Relaxed structures from a DFT study of an adlayer of acac on Al/Ir-terminated IrAl(110)

They can include metastable forms and reference structures, such as a clean host or a free molecule. Learned potentials proposed many of the starting structures, and made any amorphous part.

A slab (Al56C30H42Ir56O12), relaxed in rev-vdW-DF2 with the first 56 atoms held:
196
Lattice="14.7277 0 0 -4.9092 12.1497 0 0 0 27.5" pbc="T T F"
Al 3.682 0 6
Al 11.046 0 6
Ir 1.227 0.868 6
Ir 8.591 0.868 6
Al 6.137 1.736 6
Al 13.5 1.736 6
Ir 3.682 2.603 6
Ir 11.046 2.603 6
Al 1.227 3.471 6
Al 8.591 3.471 6
Ir -1.227 4.339 6
Ir 6.137 4.339 6
Al 3.682 5.207 6
Al 11.046 5.207 6
Ir 1.227 6.075 6
Ir 8.591 6.075 6
Al -1.227 6.943 6
Al 6.137 6.943 6
Ir 3.682 7.811 6
Ir 11.046 7.811 6
Al 1.227 8.678 6
Al 8.591 8.678 6
Ir -1.227 9.546 6
Ir 6.137 9.546 6
Al -3.682 10.414 6
Al 3.682 10.414 6
Ir 1.227 11.282 6
Ir 8.591 11.282 6
Al 0 0 8.126
Al 7.364 0 8.126
Ir 4.909 0.868 8.126
Ir 12.273 0.868 8.126
Al 2.455 1.736 8.126
Al 9.819 1.736 8.126
Ir 0 2.603 8.126
Ir 7.364 2.603 8.126
Al 4.909 3.471 8.126
Al 12.273 3.471 8.126
Ir 2.455 4.339 8.126
Ir 9.819 4.339 8.126
Al 0 5.207 8.126
Al 7.364 5.207 8.126
Ir -2.455 6.075 8.126
Ir 4.909 6.075 8.126
Al 2.455 6.943 8.126
Al 9.819 6.943 8.126
Ir 0 7.811 8.126
Ir 7.364 7.811 8.126
Al -2.455 8.678 8.126
Al 4.909 8.678 8.126
Ir 2.455 9.546 8.126
Ir 9.819 9.546 8.126
Al 0 10.414 8.126
Al 7.364 10.414 8.126
Ir -2.455 11.282 8.126
Ir 4.909 11.282 8.126
Ir 1.242 0.849 10.189
Ir 8.606 0.849 10.189
Ir 3.716 2.59 10.228
Ir 11.08 2.59 10.228
Al 1.24 3.448 10.231
Al 8.603 3.448 10.231
Ir -1.249 4.377 10.227
Ir 6.115 4.377 10.227
Ir 1.247 6.081 10.198
Ir 8.611 6.081 10.199
Al -1.221 6.956 10.243
Al 6.143 6.956 10.243
Ir 3.687 7.761 10.212
Ir 11.051 7.761 10.212
Al 1.221 8.699 10.241
Al 8.585 8.699 10.241
Ir -1.249 9.572 10.196
Ir 6.114 9.572 10.196
Al -3.692 10.422 10.241
Al 3.672 10.422 10.242
Ir 1.202 11.294 10.191
Ir 8.566 11.294 10.191
Al 3.674 0.007 10.285
Al 11.038 0.007 10.285
Al 6.132 1.729 10.256
Al 13.496 1.729 10.256
Al 3.684 5.188 10.297
Al 11.048 5.188 10.297
Ir 0.006 2.604 12.219
Ir 7.37 2.604 12.219
Ir -0.017 7.888 12.231
Ir 7.346 7.888 12.231
Ir 2.48 9.52 12.229
Ir 9.844 9.52 12.229
Ir 4.971 0.676 12.302
Ir 12.335 0.676 12.302
Ir 2.443 4.227 12.256
Ir 9.807 4.226 12.257
Al 0.043 5.231 12.319
Al 7.407 5.231 12.32
Al -2.456 8.694 12.319
Al 4.908 8.694 12.318
Ir -2.544 11.443 12.289
Ir 4.819 11.443 12.289
Ir -2.426 6.07 12.393
Ir 4.938 6.07 12.393
Al 2.442 12.143 12.405
Al 9.806 12.143 12.405
Al 4.893 3.399 12.619
Al 12.257 3.399 12.619
Al 2.419 6.938 12.565
Al 9.783 6.939 12.565
Al 2.259 1.78 13.218
Al 9.622 1.78 13.219
Al 0.127 10.301 13.151
Al 7.491 10.301 13.151
O 3.981 1.346 14.15
O 11.345 1.346 14.15
O -1.591 10.669 14.131
O 5.772 10.669 14.131
O 5.1 3.806 14.43
O 12.466 3.806 14.43
C -1.837 5.092 14.465
C 5.526 5.092 14.464
C 4.593 6.199 14.496
C 11.956 6.197 14.496
O 2.278 6.703 14.541
O 9.641 6.703 14.541
H 0.251 4.578 14.852
H 7.614 4.576 14.851
H -2.326 7.137 14.874
H 5.041 7.138 14.875
O 0.797 9.958 14.944
O 8.161 9.959 14.944
O 1.555 1.934 15.014
O 8.919 1.932 15.015
H 3.255 9.946 14.979
H 10.619 9.95 14.981
C 3.246 6.091 15.063
C 10.608 6.088 15.062
H 6.437 1.706 15.163
H 13.801 1.706 15.162
C -0.531 5.271 15.209
C 6.833 5.27 15.208
H -0.156 6.303 15.161
H 7.209 6.301 15.161
H 5.999 -0.001 15.312
C -2.034 10.311 15.301
C 5.33 10.309 15.301
H -3.705 11.621 15.32
H 3.657 11.618 15.322
H 8.455 12.148 15.311
C 4.36 1.348 15.393
C 11.724 1.346 15.393
C -3.456 10.588 15.611
C 3.908 10.584 15.611
C 5.769 1.006 15.693
C 13.134 1.006 15.692
C 0.189 9.509 15.985
C 7.553 9.508 15.984
H 10.747 4.29 16.148
C 2.103 1.942 16.179
C 9.467 1.938 16.179
H 3.384 4.296 16.154
C 6.175 9.648 16.2
C -1.189 9.65 16.201
H -0.74 5.008 16.267
H 6.623 5.006 16.266
C 3.061 5.336 16.336
C 10.422 5.329 16.332
C 3.451 1.659 16.411
C 10.815 1.656 16.412
H 1.705 8.119 16.53
H 9.068 8.115 16.528
H 2.019 5.366 16.677
H 9.379 5.357 16.671
H -3.677 10.418 16.673
H 3.686 10.412 16.672
H 5.956 1.043 16.773
H 13.32 1.043 16.773
C 1.046 8.845 17.026
C 8.411 8.844 17.025
H 0.437 2.977 17.051
H 7.8 2.971 17.054
H 3.734 5.737 17.113
H 11.093 5.73 17.111
H -1.61 9.31 17.147
H 5.754 9.306 17.145
C 1.203 2.248 17.347
C 8.566 2.241 17.348
H 3.82 1.677 17.436
H 11.184 1.672 17.437
H 1.687 9.597 17.515
H 9.054 9.594 17.511
H 0.682 1.327 17.657
H 8.046 1.32 17.658
H 0.444 8.342 17.794
H 7.81 8.342 17.794
H 1.772 2.623 18.208
H 9.136 2.615 18.21

A slab (Al56C30H42Ir56O12), relaxed in rev-vdW-DF2 with the first 56 atoms held:
196
Lattice="14.7277 0 0 -4.9092 12.1497 0 0 0 27.5" pbc="T T F"
Al 3.682 0 6
Al 11.046 0 6
Ir 1.227 0.868 6
Ir 8.591 0.868 6
Al 6.137 1.736 6
Al 13.5 1.736 6
Ir 3.682 2.603 6
Ir 11.046 2.603 6
Al 1.227 3.471 6
Al 8.591 3.471 6
Ir -1.227 4.339 6
Ir 6.137 4.339 6
Al 3.682 5.207 6
Al 11.046 5.207 6
Ir 1.227 6.075 6
Ir 8.591 6.075 6
Al -1.227 6.943 6
Al 6.137 6.943 6
Ir 3.682 7.811 6
Ir 11.046 7.811 6
Al 1.227 8.678 6
Al 8.591 8.678 6
Ir -1.227 9.546 6
Ir 6.137 9.546 6
Al -3.682 10.414 6
Al 3.682 10.414 6
Ir 1.227 11.282 6
Ir 8.591 11.282 6
Al 0 0 8.126
Al 7.364 0 8.126
Ir 4.909 0.868 8.126
Ir 12.273 0.868 8.126
Al 2.455 1.736 8.126
Al 9.819 1.736 8.126
Ir 0 2.603 8.126
Ir 7.364 2.603 8.126
Al 4.909 3.471 8.126
Al 12.273 3.471 8.126
Ir 2.455 4.339 8.126
Ir 9.819 4.339 8.126
Al 0 5.207 8.126
Al 7.364 5.207 8.126
Ir -2.455 6.075 8.126
Ir 4.909 6.075 8.126
Al 2.455 6.943 8.126
Al 9.819 6.943 8.126
Ir 0 7.811 8.126
Ir 7.364 7.811 8.126
Al -2.455 8.678 8.126
Al 4.909 8.678 8.126
Ir 2.455 9.546 8.126
Ir 9.819 9.546 8.126
Al 0 10.414 8.126
Al 7.364 10.414 8.126
Ir -2.455 11.282 8.126
Ir 4.909 11.282 8.126
Ir 1.253 0.855 10.191
Ir 8.617 0.855 10.191
Al 6.147 1.728 10.242
Al 13.511 1.728 10.242
Ir 3.704 2.578 10.196
Ir 11.068 2.578 10.196
Al 1.234 3.451 10.241
Al 8.598 3.451 10.242
Ir -1.232 4.388 10.212
Ir 6.132 4.388 10.212
Al 3.675 5.194 10.243
Al 11.039 5.194 10.243
Ir 1.208 6.069 10.199
Ir 8.571 6.069 10.198
Ir 3.704 7.773 10.227
Ir 11.067 7.773 10.227
Al 1.215 8.702 10.231
Al 8.579 8.702 10.231
Ir -1.262 9.559 10.228
Ir 6.102 9.559 10.228
Ir 1.213 11.301 10.188
Ir 8.577 11.301 10.189
Al -1.23 6.962 10.297
Al 6.134 6.962 10.297
Al -3.678 10.42 10.256
Al 3.686 10.42 10.256
Al -1.219 12.142 10.284
Al 6.144 12.142 10.285
Ir -0.025 2.63 12.229
Ir 7.339 2.63 12.229
Ir 2.473 4.262 12.231
Ir 9.836 4.262 12.231
Ir 2.449 9.546 12.219
Ir 9.813 9.546 12.219
Ir 4.999 0.706 12.288
Ir 12.363 0.707 12.288
Al 4.91 3.455 12.318
Al 12.275 3.455 12.318
Al 2.411 6.919 12.319
Al 9.775 6.919 12.319
Ir 0.011 7.923 12.256
Ir 7.375 7.923 12.256
Ir -2.516 11.473 12.301
Ir 4.847 11.473 12.301
Al 0.013 0.006 12.404
Al 7.376 0.006 12.404
Ir 4.881 6.079 12.393
Ir 12.245 6.079 12.393
Al 0.036 5.211 12.564
Al 7.4 5.211 12.565
Al -2.438 8.75 12.621
Al 4.926 8.75 12.621
Al 2.329 1.848 13.151
Al 9.692 1.847 13.15
Al 0.197 10.369 13.22
Al 7.56 10.37 13.219
O 4.048 1.48 14.13
O 11.411 1.48 14.131
O -1.526 10.802 14.149
O 5.838 10.803 14.149
O -2.645 8.342 14.432
O 4.719 8.343 14.432
O 0.176 5.448 14.54
O 7.54 5.447 14.541
C -2.139 5.95 14.496
C 5.225 5.95 14.496
C 4.292 7.057 14.466
C 11.656 7.057 14.466
O 1.661 2.193 14.945
O 9.022 2.19 14.944
H 4.777 5.01 14.873
H 12.142 5.01 14.872
H 2.205 7.575 14.851
H 9.569 7.574 14.853
H -0.8 2.208 14.975
H 6.567 2.202 14.972
O 0.9 10.217 15.015
O 8.264 10.219 15.014
C -0.792 6.058 15.062
C 6.571 6.058 15.063
H 2.608 5.849 15.161
H 9.972 5.848 15.162
C 2.985 6.88 15.209
C 10.349 6.879 15.21
H -3.983 10.446 15.154
H 3.382 10.444 15.156
H 1.367 0.003 15.313
H 8.729 0.001 15.312
H 6.165 0.532 15.32
H 13.529 0.537 15.321
C 4.493 1.843 15.298
C 11.855 1.844 15.299
C -1.906 10.8 15.392
C 5.458 10.802 15.392
C 5.915 1.567 15.606
C 13.277 1.571 15.608
C -3.315 11.142 15.689
C 4.049 11.142 15.69
C 2.271 2.646 15.983
C 9.631 2.644 15.982
C 3.65 2.507 16.196
C 11.01 2.507 16.197
H -0.931 7.852 16.155
H 6.43 7.851 16.157
C 0.35 10.207 16.18
C 7.716 10.21 16.179
C -0.607 6.812 16.336
C 6.756 6.812 16.337
H 3.194 7.143 16.267
H 10.56 7.142 16.268
C -0.998 10.488 16.411
C 6.367 10.491 16.411
H 0.756 4.038 16.526
H 8.105 4.026 16.524
H 6.138 1.742 16.667
H 13.499 1.745 16.669
H 0.434 6.781 16.678
H 7.798 6.782 16.678
H -3.505 11.101 16.769
H 3.86 11.101 16.77
C 1.416 3.314 17.023
C 8.773 3.309 17.023
H 4.073 2.852 17.14
H 11.431 2.852 17.141
H -1.281 6.408 17.112
H 6.084 6.405 17.112
H 2.016 9.174 17.055
H 9.382 9.177 17.052
C 1.25 9.903 17.349
C 8.616 9.906 17.348
H -1.369 10.469 17.435
H 5.998 10.474 17.436
H 0.777 2.563 17.516
H 8.142 2.555 17.521
H 1.769 10.824 17.66
H 9.135 10.827 17.658
H 2.019 3.82 17.788
H 9.375 3.823 17.784
H 0.679 9.528 18.209
H 8.047 9.531 18.208

A slab (Al56C35H49Ir56O14), relaxed in rev-vdW-DF2 with the first 56 atoms held:
210
Lattice="14.7277 0 0 -4.9092 12.1497 0 0 0 27.5" pbc="T T F"
Al 3.682 0 6
Al 11.046 0 6
Ir 1.227 0.868 6
Ir 8.591 0.868 6
Al 6.137 1.736 6
Al 13.5 1.736 6
Ir 3.682 2.603 6
Ir 11.046 2.603 6
Al 1.227 3.471 6
Al 8.591 3.471 6
Ir -1.227 4.339 6
Ir 6.137 4.339 6
Al 3.682 5.207 6
Al 11.046 5.207 6
Ir 1.227 6.075 6
Ir 8.591 6.075 6
Al -1.227 6.943 6
Al 6.137 6.943 6
Ir 3.682 7.811 6
Ir 11.046 7.811 6
Al 1.227 8.678 6
Al 8.591 8.678 6
Ir -1.227 9.546 6
Ir 6.137 9.546 6
Al -3.682 10.414 6
Al 3.682 10.414 6
Ir 1.227 11.282 6
Ir 8.591 11.282 6
Al 0 0 8.126
Al 7.364 0 8.126
Ir 4.909 0.868 8.126
Ir 12.273 0.868 8.126
Al 2.455 1.736 8.126
Al 9.819 1.736 8.126
Ir 0 2.603 8.126
Ir 7.364 2.603 8.126
Al 4.909 3.471 8.126
Al 12.273 3.471 8.126
Ir 2.455 4.339 8.126
Ir 9.819 4.339 8.126
Al 0 5.207 8.126
Al 7.364 5.207 8.126
Ir -2.455 6.075 8.126
Ir 4.909 6.075 8.126
Al 2.455 6.943 8.126
Al 9.819 6.943 8.126
Ir 0 7.811 8.126
Ir 7.364 7.811 8.126
Al -2.455 8.678 8.126
Al 4.909 8.678 8.126
Ir 2.455 9.546 8.126
Ir 9.819 9.546 8.126
Al 0 10.414 8.126
Al 7.364 10.414 8.126
Ir -2.455 11.282 8.126
Ir 4.909 11.282 8.126
Al 11.013 0.033 10.218
Ir 8.569 0.892 10.185
Al 6.12 1.709 10.23
Ir 3.664 2.633 10.228
Ir 11.058 2.617 10.17
Ir -1.214 4.338 10.193
Ir 6.16 4.351 10.206
Al 3.714 5.245 10.242
Al 11.066 5.196 10.24
Ir 1.277 6.046 10.207
Al -1.221 6.954 10.242
Al 6.16 6.958 10.236
Ir 3.697 7.83 10.237
Ir 11.048 7.793 10.231
Al 1.217 8.691 10.223
Al 8.584 8.662 10.248
Ir -1.283 9.567 10.235
Ir 6.132 9.566 10.25
Al 3.652 10.446 10.236
Ir 1.181 11.303 10.202
Ir 8.576 11.298 10.201
Al 3.668 0 10.269
Ir 1.219 0.844 10.252
Al 13.488 1.761 10.283
Al 8.602 3.433 10.286
Al 1.235 3.464 10.255
Ir 8.603 6.063 10.252
Al -3.712 10.39 10.284
Ir 12.151 0.915 12.235
Ir 7.327 2.406 12.249
Ir 9.982 4.205 12.248
Ir 12.234 6.12 12.246
Ir 0.033 7.841 12.231
Ir 2.361 9.693 12.232
Ir 4.754 11.501 12.209
Ir 4.9 0.907 12.321
Ir -0.065 2.751 12.274
Al 4.936 3.658 12.26
Al -0.023 5.284 12.322
Ir 4.968 6.187 12.282
Ir 7.349 7.78 12.318
Ir 9.717 9.543 12.256
Al 2.431 1.599 12.364
Ir 2.434 4.414 12.38
Al 2.442 6.985 12.407
Al -0.012 10.478 12.373
Al 7.305 10.458 12.427
Ir -2.492 11.225 12.382
Al 14.577 0.022 12.498
Al 7.483 5.099 12.456
Al 4.93 8.796 12.487
Al 9.832 6.92 12.653
Al -2.522 8.593 12.651
Al 9.688 1.763 13.013
Al 2.395 12.117 13.07
Al 12.314 3.362 13.233
O 5.849 3.136 13.8
O 5.805 10.204 13.755
H 7.696 7.119 13.946
O 3.652 8.6 13.893
O 1.594 2.137 13.965
C 4.638 2.33 14.028
C 3.578 3.495 14.097
O 7.932 4.934 14.238
O 12.546 5.099 14.222
C 2.173 3.352 14.291
O 5.175 6.23 14.423
O -2.695 9.043 14.44
C -2.081 10.26 14.434
C -2.838 11.493 14.444
O 10.03 6.775 14.51
O 9.585 12.081 14.468
H 4.013 4.32 14.679
C 6.997 7.753 14.675
H 2.674 0.177 14.825
H -0.188 6.796 14.835
H -0.112 9.43 14.811
O 9.53 1.857 14.888
O 8.726 9.353 14.903
O 2.323 11.941 14.93
O 12.478 2.585 14.991
C 5.556 10.507 15.039
H 11.377 0.286 15.05
H -0.226 11.192 15.108
C -4.152 11.633 15.081
C 5.929 6.95 15.174
C 3.636 8.93 15.175
C -0.766 10.24 15.177
H 0.453 4.156 15.268
H -1.71 7.525 15.285
C 4.66 1.736 15.428
C 1.526 4.062 15.438
C -1.653 5.381 15.378
C 7.828 8.652 15.439
H 5.48 1.024 15.526
C 8.037 4.821 15.512
H 1.959 5.061 15.578
C -1.026 6.708 15.563
H 1.608 8.376 15.552
H 7.508 11.15 15.619
C 6.466 11.506 15.649
H 3.713 1.229 15.653
C 9.88 6.494 15.743
C 4.526 9.857 15.716
H 7.155 2.906 15.831
H 2.796 7.107 15.867
H 6.055 4.25 15.999
C 2.613 8.191 15.97
C 9.328 1.711 16.136
C 12.969 3.035 16.086
H 4.78 2.535 16.181
C 7.078 3.924 16.226
C 8.983 5.538 16.248
H -0.996 10.029 16.241
C 2.59 12.087 16.173
H 11.203 8.099 16.254
H 1.681 3.473 16.365
C -1.563 4.394 16.366
C -4.23 11.282 16.53
H 10.52 3.452 16.581
H -0.646 6.842 16.586
C 5.583 6.795 16.645
H -4.009 10.206 16.613
C 8.442 0.8 16.738
H 4.746 6.089 16.724
C 10.714 7.253 16.749
H 1.391 10.372 16.693
H 6.169 11.729 16.683
H -0.198 1.81 16.81
H 4.414 10.095 16.775
H 12.924 1.081 16.982
H 2.629 8.457 17.035
C 7.699 8.811 16.953
H 9.51 11.489 16.952
C 13.479 2.021 17.07
C 10.102 2.582 17.094
H 5.283 7.745 17.103
C 1.732 11.307 17.145
H -3.449 11.823 17.09
H 6.432 6.401 17.218
H 11.475 6.585 17.183
H 6.717 9.207 17.241
H 7.246 3.925 17.312
H -1.097 4.664 17.313
H 8.992 5.387 17.328
H 8.471 9.51 17.288
H 0.836 11.899 17.396
H 10.92 1.995 17.539
H 7.836 7.854 17.473
H 10.085 7.601 17.581
H 8.454 0.812 17.83
H 9.46 2.914 17.922
H 13.452 2.396 18.103
H 2.267 11.1 18.082

A slab (Al56C35H49Ir56O14), relaxed in rev-vdW-DF2 with the first 56 atoms held:
210
Lattice="14.7277 0 0 -4.9092 12.1497 0 0 0 27.5" pbc="T T F"
Al 3.682 0 6
Al 11.046 0 6
Ir 1.227 0.868 6
Ir 8.591 0.868 6
Al 6.137 1.736 6
Al 13.5 1.736 6
Ir 3.682 2.603 6
Ir 11.046 2.603 6
Al 1.227 3.471 6
Al 8.591 3.471 6
Ir -1.227 4.339 6
Ir 6.137 4.339 6
Al 3.682 5.207 6
Al 11.046 5.207 6
Ir 1.227 6.075 6
Ir 8.591 6.075 6
Al -1.227 6.943 6
Al 6.137 6.943 6
Ir 3.682 7.811 6
Ir 11.046 7.811 6
Al 1.227 8.678 6
Al 8.591 8.678 6
Ir -1.227 9.546 6
Ir 6.137 9.546 6
Al -3.682 10.414 6
Al 3.682 10.414 6
Ir 1.227 11.282 6
Ir 8.591 11.282 6
Al 0 0 8.126
Al 7.364 0 8.126
Ir 4.909 0.868 8.126
Ir 12.273 0.868 8.126
Al 2.455 1.736 8.126
Al 9.819 1.736 8.126
Ir 0 2.603 8.126
Ir 7.364 2.603 8.126
Al 4.909 3.471 8.126
Al 12.273 3.471 8.126
Ir 2.455 4.339 8.126
Ir 9.819 4.339 8.126
Al 0 5.207 8.126
Al 7.364 5.207 8.126
Ir -2.455 6.075 8.126
Ir 4.909 6.075 8.126
Al 2.455 6.943 8.126
Al 9.819 6.943 8.126
Ir 0 7.811 8.126
Ir 7.364 7.811 8.126
Al -2.455 8.678 8.126
Al 4.909 8.678 8.126
Ir 2.455 9.546 8.126
Ir 9.819 9.546 8.126
Al 0 10.414 8.126
Al 7.364 10.414 8.126
Ir -2.455 11.282 8.126
Ir 4.909 11.282 8.126
Ir 11.044 2.622 10.147
Al 11.043 0.025 10.233
Ir 1.225 0.844 10.209
Ir 8.577 0.858 10.163
Al 6.124 1.743 10.228
Ir 3.674 2.601 10.211
Al 8.595 3.448 10.245
Ir -1.216 4.363 10.161
Ir 6.108 4.39 10.233
Al 11.044 5.207 10.211
Ir 1.243 6.084 10.244
Ir 8.588 6.085 10.208
Al 6.157 6.966 10.23
Ir 11.037 7.805 10.165
Al 8.591 8.683 10.248
Ir -1.251 9.552 10.234
Ir 6.153 9.573 10.235
Al 3.682 10.426 10.241
Ir 1.218 11.278 10.175
Al 3.651 0.011 10.264
Al 13.514 1.783 10.253
Al 1.251 3.462 10.259
Al 3.676 5.19 10.253
Al -1.241 6.965 10.289
Ir 3.699 7.807 10.27
Al 1.216 8.678 10.253
Al -3.703 10.393 10.269
Ir 8.572 11.303 10.285
Ir 4.916 0.86 12.232
Ir 12.127 1.141 12.216
Ir 7.342 2.511 12.221
Ir 9.907 4.291 12.239
Ir 12.192 5.992 12.242
Ir 2.388 9.692 12.239
Ir 4.795 11.501 12.205
Ir 0.025 2.681 12.26
Ir 2.633 4.205 12.278
Al -0.093 5.218 12.331
Ir 4.932 6.225 12.307
Ir 0.043 7.828 12.33
Ir 7.271 7.88 12.289
Ir 9.921 9.328 12.271
Al -0.069 0.177 12.41
Al 7.504 5.065 12.371
Al -0.045 10.47 12.367
Ir -2.552 11.221 12.35
Al 2.448 6.907 12.498
Al 4.899 8.841 12.505
Al 7.537 10.51 12.619
Al 9.69 6.855 12.712
Al -2.452 8.488 12.74
Al 2.467 1.674 12.897
Al 9.739 1.85 12.936
Al 7.314 0.044 13.049
Al 4.962 3.332 12.99
Al 12.349 3.522 13.163
O 6.227 5.143 13.781
O 8.837 11.422 13.783
O 6.174 10.602 13.945
O 2.016 5.831 14.017
C 9.817 10.348 14.121
O 4.012 8.938 14.181
C 5.781 6.366 14.294
C 6.904 7.409 14.334
C -3.601 11.057 14.276
O -2.439 8.966 14.488
C -2.38 10.328 14.463
O 9.172 6.625 14.616
O 0.214 8.235 14.557
O 9.445 1.565 14.727
O 2.447 1.54 14.781
O 4.872 3.009 14.817
H -2.151 6.219 14.758
H -3.689 12.019 14.779
H 6.489 8.267 14.895
O 2.178 12.03 14.909
H 0.842 3.466 14.99
O 12.601 3.547 14.992
H -1.009 11.941 14.98
H 11.86 0.709 15.131
C 1.391 5.497 15.126
C 8.077 6.937 15.138
H -0.334 10.3 15.069
H 2.566 3.772 15.235
C 5.956 10.965 15.19
H 4.142 5.423 15.318
C -1.23 10.908 15.252
H 11.01 5.725 15.38
H 8.379 9.306 15.375
C 3.986 9.451 15.376
C 9.41 9.684 15.42
C 1.569 4.096 15.541
C 4.884 6.209 15.489
H 10.1 8.856 15.632
C 12.072 5.795 15.651
H 4.365 7.145 15.688
C 0.117 7.606 15.653
H 1.92 9.441 15.694
H 9.758 3.905 15.825
C 6.798 12.009 15.818
C 9.117 1.889 15.916
C 0.602 6.31 15.907
C 4.917 10.356 15.893
C 2.631 1.539 16.045
C 12.593 4.427 15.958
H 7.808 11.64 16.036
C 7.238 0.24 16.134
C 4.805 2.789 16.071
H 2.691 7.958 16.23
C 2.814 9.05 16.202
H 9.467 10.411 16.253
H -1.45 10.85 16.334
H 6.734 3.687 16.372
H 5.473 5.962 16.385
H 0.552 1.183 16.517
C 9.791 3.064 16.539
H -2.554 6.484 16.498
H -1.562 8.594 16.542
C 8.169 1.156 16.639
H 1.406 3.961 16.618
C 7.981 6.791 16.631
C 3.766 2.074 16.68
H 10.853 2.83 16.703
H 11.266 0.216 16.756
H 0.284 5.854 16.842
C -0.552 8.277 16.835
H 0.996 10.849 16.829
C 1.551 0.958 16.917
H 7.689 5.753 16.867
H 4.76 10.685 16.919
C 5.863 3.386 16.966
H -3.26 12.011 16.964
H 5.354 0.34 17.134
H 8.963 6.97 17.09
H 7.228 7.463 17.063
H 0.005 9.172 17.142
C 1.336 11.841 17.128
H 2.872 9.441 17.225
O 13.279 1.792 17.263
C 12.983 4.154 17.262
H 9.334 3.355 17.495
H 5.447 4.266 17.481
H 8.073 1.4 17.697
H 6.169 2.674 17.744
H -0.6 7.597 17.695
H 3.795 2.002 17.768
C 13.355 2.89 17.838
H 1.618 1.341 17.944
H -1.763 5.007 17.944
H 1.752 11.809 18.144
C -0.849 2.943 19.273
H 0.192 3.311 19.272
H 13.864 1.936 19.708
H -1.433 3.632 19.901
